Relaxed surfaces of PtCu2Ni2Al5 (P4/mmm)

Miller indices refer to the conventional cell with roughly a = 2.9 Å, c = 14.7 Å. A slab's termination, or an adsorbate's site, needn't be the most stable one. Unless it was free, the lattice is the bulk crystal's, which may come from another functional.

A (110) slab (25 Al, 10 Cu, 10 Ni and 5 Pt atoms), relaxed in RPBE:
50
Lattice="4.2431 0 0 0 14.9251 0 0 0 22.7061" pbc="T T F"
Al 2.122 1.541 6.926
Al 2.122 13.384 6.926
Pt 0 0 7.079
Cu 0 3.138 7.053
Al 2.122 4.638 7.078
Al 2.122 7.463 7.142
Al 2.122 10.287 7.078
Cu 0 11.787 7.053
Ni 0 6.037 7.275
Ni 0 8.888 7.275
Al 0 1.57 9.126
Al 0 13.355 9.126
Pt 2.122 0 9.242
Cu 2.122 3.065 9.237
Al 0 4.594 9.218
Al 0 10.331 9.218
Cu 2.122 11.86 9.237
Ni 2.122 6.007 9.292
Al 0 7.463 9.27
Ni 2.122 8.918 9.292
Pt 0 0 11.353
Al 2.122 1.573 11.353
Cu 0 3.073 11.353
Al 2.122 4.601 11.353
Ni 0 5.999 11.353
Al 2.122 7.463 11.353
Ni 0 8.926 11.353
Al 2.122 10.324 11.353
Cu 0 11.852 11.353
Al 2.122 13.352 11.353
Ni 2.122 6.007 13.414
Al 0 7.463 13.436
Ni 2.122 8.918 13.414
Pt 2.122 0 13.464
Cu 2.122 3.065 13.469
Al 0 4.594 13.488
Al 0 10.331 13.488
Cu 2.122 11.86 13.469
Al 0 1.57 13.58
Al 0 13.355 13.58
Ni 0 6.037 15.431
Ni 0 8.888 15.431
Pt 0 0 15.627
Al 2.122 4.638 15.628
Al 2.122 7.463 15.564
Al 2.122 10.287 15.628
Cu 0 3.138 15.654
Cu 0 11.787 15.654
Al 2.122 1.541 15.78
Al 2.122 13.384 15.78

A (110) slab with H added as an adsorbate (50 Al, 20 Cu, 1 H, 20 Ni and 10 Pt atoms), relaxed in RPBE with the first 60 atoms held:
101
Lattice="8.4861 0 0 0 14.9251 0 0 0 22.7061" pbc="T T F"
Al 2.122 1.541 5.676
Al 6.365 1.541 5.676
Al 2.122 13.384 5.676
Al 6.365 13.384 5.676
Pt 0 0 5.829
Pt 4.243 0 5.829
Cu 0 3.138 5.803
Cu 4.243 3.138 5.803
Al 2.122 4.638 5.828
Al 6.365 4.638 5.828
Al 2.122 10.287 5.828
Al 6.365 10.287 5.828
Cu 0 11.787 5.803
Cu 4.243 11.787 5.803
Al 2.122 7.463 5.892
Al 6.365 7.463 5.892
Ni 0 6.037 6.025
Ni 4.243 6.037 6.025
Ni 0 8.888 6.025
Ni 4.243 8.888 6.025
Al 0 1.57 7.876
Al 4.243 1.57 7.876
Al 0 13.355 7.876
Al 4.243 13.355 7.876
Pt 2.122 0 7.992
Pt 6.365 0 7.992
Cu 2.122 3.065 7.987
Cu 6.365 3.065 7.987
Al 0 4.594 7.968
Al 4.243 4.594 7.968
Ni 2.122 6.007 8.042
Ni 6.365 6.007 8.042
Al 0 7.463 8.02
Al 4.243 7.463 8.02
Ni 2.122 8.918 8.042
Ni 6.365 8.918 8.042
Al 0 10.331 7.968
Al 4.243 10.331 7.968
Cu 2.122 11.86 7.987
Cu 6.365 11.86 7.987
Pt 0 0 10.103
Pt 4.243 0 10.103
Al 2.122 1.573 10.103
Al 6.365 1.573 10.103
Cu 0 3.073 10.103
Cu 4.243 3.073 10.103
Al 2.122 4.601 10.103
Al 6.365 4.601 10.103
Ni 0 5.999 10.103
Ni 4.243 5.999 10.103
Al 2.122 7.463 10.103
Al 6.365 7.463 10.103
Ni 0 8.926 10.103
Ni 4.243 8.926 10.103
Al 2.122 10.324 10.103
Al 6.365 10.324 10.103
Cu 0 11.852 10.103
Cu 4.243 11.852 10.103
Al 2.122 13.352 10.103
Al 6.365 13.352 10.103
Pt 2.124 0 12.227
Pt 6.37 0 12.225
Cu 2.124 3.064 12.22
Cu 6.373 3.067 12.228
Al 4.247 4.59 12.239
Ni 2.117 6.017 12.191
Ni 6.379 6.011 12.193
Al 0.002 7.463 12.151
Al 4.251 7.463 12.176
Ni 2.117 8.908 12.191
Ni 6.379 8.914 12.193
Al 4.247 10.335 12.239
Cu 2.124 11.861 12.22
Cu 6.373 11.858 12.228
Al 0.003 1.57 12.346
Al 4.248 1.567 12.34
Al 0.006 4.596 12.263
Al 0.006 10.329 12.263
Al 0.003 13.355 12.346
Al 4.248 13.358 12.34
Ni 4.241 6.015 14.194
Ni 8.483 6.103 14.225
Ni 8.483 8.823 14.225
Ni 4.241 8.91 14.194
Al 2.193 7.463 14.294
Al 6.299 7.463 14.297
Pt 0.006 0 14.4
Pt 4.248 0 14.398
Cu 0.004 3.13 14.434
Cu 4.252 3.136 14.421
Al 2.125 4.614 14.389
Al 6.373 4.626 14.402
Al 2.125 10.311 14.389
Al 6.373 10.299 14.402
Cu 0.004 11.796 14.434
Cu 4.252 11.789 14.421
Al 2.127 1.548 14.552
Al 6.37 1.546 14.553
Al 2.127 13.377 14.552
Al 6.37 13.379 14.553
H 0.376 7.463 15.181

A (110) slab with H added as an adsorbate (50 Al, 20 Cu, 1 H, 20 Ni and 10 Pt atoms), relaxed in RPBE with the first 60 atoms held:
101
Lattice="8.4861 0 0 0 14.9251 0 0 0 22.7061" pbc="T T F"
Al 2.122 1.541 5.676
Al 6.365 1.541 5.676
Al 2.122 13.384 5.676
Al 6.365 13.384 5.676
Pt 0 0 5.829
Pt 4.243 0 5.829
Cu 0 3.138 5.803
Cu 4.243 3.138 5.803
Al 2.122 4.638 5.828
Al 6.365 4.638 5.828
Al 2.122 10.287 5.828
Al 6.365 10.287 5.828
Cu 0 11.787 5.803
Cu 4.243 11.787 5.803
Al 2.122 7.463 5.892
Al 6.365 7.463 5.892
Ni 0 6.037 6.025
Ni 4.243 6.037 6.025
Ni 0 8.888 6.025
Ni 4.243 8.888 6.025
Al 0 1.57 7.876
Al 4.243 1.57 7.876
Al 0 13.355 7.876
Al 4.243 13.355 7.876
Pt 2.122 0 7.992
Pt 6.365 0 7.992
Cu 2.122 3.065 7.987
Cu 6.365 3.065 7.987
Al 0 4.594 7.968
Al 4.243 4.594 7.968
Ni 2.122 6.007 8.042
Ni 6.365 6.007 8.042
Al 0 7.463 8.02
Al 4.243 7.463 8.02
Ni 2.122 8.918 8.042
Ni 6.365 8.918 8.042
Al 0 10.331 7.968
Al 4.243 10.331 7.968
Cu 2.122 11.86 7.987
Cu 6.365 11.86 7.987
Pt 0 0 10.103
Pt 4.243 0 10.103
Al 2.122 1.573 10.103
Al 6.365 1.573 10.103
Cu 0 3.073 10.103
Cu 4.243 3.073 10.103
Al 2.122 4.601 10.103
Al 6.365 4.601 10.103
Ni 0 5.999 10.103
Ni 4.243 5.999 10.103
Al 2.122 7.463 10.103
Al 6.365 7.463 10.103
Ni 0 8.926 10.103
Ni 4.243 8.926 10.103
Al 2.122 10.324 10.103
Al 6.365 10.324 10.103
Cu 0 11.852 10.103
Cu 4.243 11.852 10.103
Al 2.122 13.352 10.103
Al 6.365 13.352 10.103
Cu 2.13 3.078 12.213
Cu 6.355 3.078 12.214
Al 0 4.605 12.234
Al 4.242 4.599 12.246
Ni 2.122 6.013 12.175
Ni 6.363 6.012 12.175
Al -0.001 7.463 12.188
Al 4.242 7.462 12.184
Ni 2.122 8.913 12.175
Ni 6.363 8.913 12.175
Al -0.001 10.32 12.234
Al 4.242 10.326 12.246
Cu 2.13 11.847 12.214
Cu 6.355 11.847 12.214
Pt 2.053 0 12.286
Pt 6.433 0 12.288
Al -0.001 1.597 12.344
Al 4.243 1.551 12.315
Al -0.001 13.328 12.344
Al 4.243 13.374 12.315
Ni 4.242 6.046 14.193
Ni 8.485 6.038 14.193
Ni 4.242 8.878 14.192
Ni 8.485 8.887 14.193
Al 2.118 7.462 14.333
Al 6.366 7.462 14.333
Pt 4.24 0 14.379
Cu 4.242 3.136 14.404
Cu 8.484 3.19 14.396
Al 2.129 4.64 14.398
Al 6.354 4.641 14.398
Al 2.129 10.284 14.398
Al 6.354 10.284 14.398
Cu 8.485 11.735 14.396
Cu 4.242 11.789 14.404
Al 2.129 1.572 14.522
Al 6.353 1.572 14.525
Al 2.129 13.353 14.522
Al 6.353 13.353 14.525
Pt 8.481 0 14.563
H 0.016 0 16.163

A (110) slab with CH3 added as an adsorbate (50 Al, 1 C, 20 Cu, 3 H, 20 Ni and 10 Pt atoms), relaxed in RPBE with the first 60 atoms held:
104
Lattice="8.4861 0 0 0 14.9251 0 0 0 22.7061" pbc="T T F"
Al 2.122 1.541 5.676
Al 6.365 1.541 5.676
Al 2.122 13.384 5.676
Al 6.365 13.384 5.676
Pt 0 0 5.829
Pt 4.243 0 5.829
Cu 0 3.138 5.803
Cu 4.243 3.138 5.803
Al 2.122 4.638 5.828
Al 6.365 4.638 5.828
Al 2.122 10.287 5.828
Al 6.365 10.287 5.828
Cu 0 11.787 5.803
Cu 4.243 11.787 5.803
Al 2.122 7.463 5.892
Al 6.365 7.463 5.892
Ni 0 6.037 6.025
Ni 4.243 6.037 6.025
Ni 0 8.888 6.025
Ni 4.243 8.888 6.025
Al 0 1.57 7.876
Al 4.243 1.57 7.876
Al 0 13.355 7.876
Al 4.243 13.355 7.876
Pt 2.122 0 7.992
Pt 6.365 0 7.992
Cu 2.122 3.065 7.987
Cu 6.365 3.065 7.987
Al 0 4.594 7.968
Al 4.243 4.594 7.968
Ni 2.122 6.007 8.042
Ni 6.365 6.007 8.042
Al 0 7.463 8.02
Al 4.243 7.463 8.02
Ni 2.122 8.918 8.042
Ni 6.365 8.918 8.042
Al 0 10.331 7.968
Al 4.243 10.331 7.968
Cu 2.122 11.86 7.987
Cu 6.365 11.86 7.987
Pt 0 0 10.103
Pt 4.243 0 10.103
Al 2.122 1.573 10.103
Al 6.365 1.573 10.103
Cu 0 3.073 10.103
Cu 4.243 3.073 10.103
Al 2.122 4.601 10.103
Al 6.365 4.601 10.103
Ni 0 5.999 10.103
Ni 4.243 5.999 10.103
Al 2.122 7.463 10.103
Al 6.365 7.463 10.103
Ni 0 8.926 10.103
Ni 4.243 8.926 10.103
Al 2.122 10.324 10.103
Al 6.365 10.324 10.103
Cu 0 11.852 10.103
Cu 4.243 11.852 10.103
Al 2.122 13.352 10.103
Al 6.365 13.352 10.103
Cu 6.364 3.062 12.213
Al 0.01 4.594 12.234
Al 4.232 4.594 12.234
Ni 2.121 6.022 12.161
Ni 6.365 6.013 12.173
Al 0 7.464 12.186
Al 4.243 7.464 12.186
Ni 2.122 8.926 12.177
Ni 6.365 8.916 12.172
Al 4.246 10.33 12.244
Al 8.483 10.33 12.244
Cu 2.122 11.845 12.211
Cu 6.365 11.854 12.228
Pt 2.121 14.88 12.2
Pt 6.365 14.898 12.221
Al 0.014 1.556 12.321
Al 4.229 1.556 12.321
Cu 2.121 3.03 12.334
Al -0.001 13.348 12.352
Al 4.244 13.348 12.352
Ni 4.251 6.036 14.183
Ni 8.478 6.037 14.183
Ni 0.001 8.885 14.19
Ni 4.242 8.885 14.19
Al 2.122 7.462 14.321
Al 6.365 7.457 14.327
Pt 0.021 0.071 14.377
Pt 4.222 0.071 14.377
Cu 0.031 3.111 14.359
Cu 4.212 3.111 14.358
Al 6.365 4.609 14.371
Al 2.121 4.657 14.393
Al 2.122 10.296 14.4
Al 6.365 10.279 14.4
Cu 4.256 11.771 14.42
Cu 8.473 11.771 14.42
Al 6.365 1.559 14.547
Al 2.122 13.367 14.485
Al 6.365 13.419 14.533
Al 2.122 1.348 15.325
C 2.122 1.699 17.296
H 1.223 2.255 17.599
H 3.013 2.268 17.597
H 2.13 0.734 17.828

A (110) slab with CH3 added as an adsorbate (50 Al, 1 C, 20 Cu, 3 H, 20 Ni and 10 Pt atoms), relaxed in RPBE with the first 60 atoms held:
104
Lattice="8.4861 0 0 0 14.9251 0 0 0 22.7061" pbc="T T F"
Al 2.122 1.541 5.676
Al 6.365 1.541 5.676
Al 2.122 13.384 5.676
Al 6.365 13.384 5.676
Pt 0 0 5.829
Pt 4.243 0 5.829
Cu 0 3.138 5.803
Cu 4.243 3.138 5.803
Al 2.122 4.638 5.828
Al 6.365 4.638 5.828
Al 2.122 10.287 5.828
Al 6.365 10.287 5.828
Cu 0 11.787 5.803
Cu 4.243 11.787 5.803
Al 2.122 7.463 5.892
Al 6.365 7.463 5.892
Ni 0 6.037 6.025
Ni 4.243 6.037 6.025
Ni 0 8.888 6.025
Ni 4.243 8.888 6.025
Al 0 1.57 7.876
Al 4.243 1.57 7.876
Al 0 13.355 7.876
Al 4.243 13.355 7.876
Pt 2.122 0 7.992
Pt 6.365 0 7.992
Cu 2.122 3.065 7.987
Cu 6.365 3.065 7.987
Al 0 4.594 7.968
Al 4.243 4.594 7.968
Ni 2.122 6.007 8.042
Ni 6.365 6.007 8.042
Al 0 7.463 8.02
Al 4.243 7.463 8.02
Ni 2.122 8.918 8.042
Ni 6.365 8.918 8.042
Al 0 10.331 7.968
Al 4.243 10.331 7.968
Cu 2.122 11.86 7.987
Cu 6.365 11.86 7.987
Pt 0 0 10.103
Pt 4.243 0 10.103
Al 2.122 1.573 10.103
Al 6.365 1.573 10.103
Cu 0 3.073 10.103
Cu 4.243 3.073 10.103
Al 2.122 4.601 10.103
Al 6.365 4.601 10.103
Ni 0 5.999 10.103
Ni 4.243 5.999 10.103
Al 2.122 7.463 10.103
Al 6.365 7.463 10.103
Ni 0 8.926 10.103
Ni 4.243 8.926 10.103
Al 2.122 10.324 10.103
Al 6.365 10.324 10.103
Cu 0 11.852 10.103
Cu 4.243 11.852 10.103
Al 2.122 13.352 10.103
Al 6.365 13.352 10.103
Pt 2.105 0 12.226
Pt 6.35 0 12.232
Cu 2.094 3.066 12.222
Cu 6.354 3.053 12.192
Al 4.225 4.58 12.23
Ni 2.096 6.004 12.189
Ni 6.355 6.018 12.201
Al 4.223 7.463 12.168
Al 8.472 7.463 12.173
Ni 2.096 8.921 12.189
Ni 6.355 8.907 12.201
Al 4.225 10.345 12.23
Cu 2.094 11.859 12.222
Cu 6.354 11.872 12.192
Al 4.225 1.567 12.337
Al 8.472 1.566 12.34
Al 8.468 4.605 12.284
Al 8.468 10.32 12.284
Al 4.225 13.358 12.337
Al 8.472 13.359 12.34
Ni 4.244 6.011 14.175
Ni 4.244 8.914 14.175
Al 6.332 4.567 14.34
Ni 8.475 6.1 14.26
Al 2.202 7.463 14.257
Al 6.296 7.463 14.311
Ni 8.475 8.826 14.26
Al 6.332 10.358 14.34
Pt 4.224 0 14.395
Pt 8.462 0 14.398
Cu 4.206 3.118 14.426
Cu 8.473 3.104 14.431
Al 2.104 4.62 14.387
Al 2.104 10.306 14.387
Cu 4.206 11.807 14.426
Cu 8.473 11.821 14.431
Al 6.342 1.549 14.546
Al 6.342 13.376 14.546
Al 2.1 1.539 14.555
Al 2.1 13.386 14.555
C 7.785 7.463 15.992
H 8.335 6.575 16.362
H 8.335 8.35 16.362
H 6.823 7.463 16.537

A (110) slab (50 Al, 20 Cu, 20 Ni and 10 Pt atoms), relaxed in RPBE with the first 60 atoms held:
100
Lattice="8.4861 0 0 0 14.9251 0 0 0 22.7061" pbc="T T F"
Al 2.122 1.541 5.676
Al 6.365 1.541 5.676
Al 2.122 13.384 5.676
Al 6.365 13.384 5.676
Pt 0 0 5.829
Pt 4.243 0 5.829
Cu 0 3.138 5.803
Cu 4.243 3.138 5.803
Al 2.122 4.638 5.828
Al 6.365 4.638 5.828
Al 2.122 10.287 5.828
Al 6.365 10.287 5.828
Cu 0 11.787 5.803
Cu 4.243 11.787 5.803
Al 2.122 7.463 5.892
Al 6.365 7.463 5.892
Ni 0 6.037 6.025
Ni 4.243 6.037 6.025
Ni 0 8.888 6.025
Ni 4.243 8.888 6.025
Al 0 1.57 7.876
Al 4.243 1.57 7.876
Al 0 13.355 7.876
Al 4.243 13.355 7.876
Pt 2.122 0 7.992
Pt 6.365 0 7.992
Cu 2.122 3.065 7.987
Cu 6.365 3.065 7.987
Al 0 4.594 7.968
Al 4.243 4.594 7.968
Ni 2.122 6.007 8.042
Ni 6.365 6.007 8.042
Al 0 7.463 8.02
Al 4.243 7.463 8.02
Ni 2.122 8.918 8.042
Ni 6.365 8.918 8.042
Al 0 10.331 7.968
Al 4.243 10.331 7.968
Cu 2.122 11.86 7.987
Cu 6.365 11.86 7.987
Pt 0 0 10.103
Pt 4.243 0 10.103
Al 2.122 1.573 10.103
Al 6.365 1.573 10.103
Cu 0 3.073 10.103
Cu 4.243 3.073 10.103
Al 2.122 4.601 10.103
Al 6.365 4.601 10.103
Ni 0 5.999 10.103
Ni 4.243 5.999 10.103
Al 2.122 7.463 10.103
Al 6.365 7.463 10.103
Ni 0 8.926 10.103
Ni 4.243 8.926 10.103
Al 2.122 10.324 10.103
Al 6.365 10.324 10.103
Cu 0 11.852 10.103
Cu 4.243 11.852 10.103
Al 2.122 13.352 10.103
Al 6.365 13.352 10.103
Pt 2.121 0.009 12.222
Cu 2.121 3.055 12.244
Cu 6.364 3.068 12.221
Al 0.003 4.594 12.245
Al 4.24 4.594 12.245
Ni 2.121 6.014 12.174
Ni 6.365 6.01 12.175
Al 0 7.463 12.188
Al 4.243 7.463 12.188
Ni 2.122 8.916 12.173
Ni 6.365 8.913 12.173
Al 0 10.332 12.247
Al 4.244 10.332 12.247
Cu 2.122 11.859 12.221
Cu 6.365 11.859 12.221
Pt 6.365 14.921 12.23
Al 4.245 1.568 12.338
Al 8.484 1.568 12.338
Al 0.002 13.355 12.342
Al 4.241 13.355 12.342
Ni 4.245 6.042 14.192
Ni 8.484 6.042 14.192
Ni 0.001 8.887 14.193
Ni 4.242 8.887 14.193
Al 2.122 7.462 14.332
Al 6.365 7.463 14.331
Pt 4.248 0.001 14.394
Pt 8.481 0.001 14.394
Cu 0.003 3.139 14.414
Cu 4.24 3.139 14.413
Al 2.121 4.637 14.396
Al 6.365 4.632 14.394
Al 2.122 10.292 14.395
Al 6.365 10.292 14.394
Cu -0.001 11.783 14.424
Cu 4.244 11.783 14.423
Al 6.365 1.553 14.541
Al 2.122 13.38 14.549
Al 2.122 1.535 14.567
Al 6.365 13.374 14.557
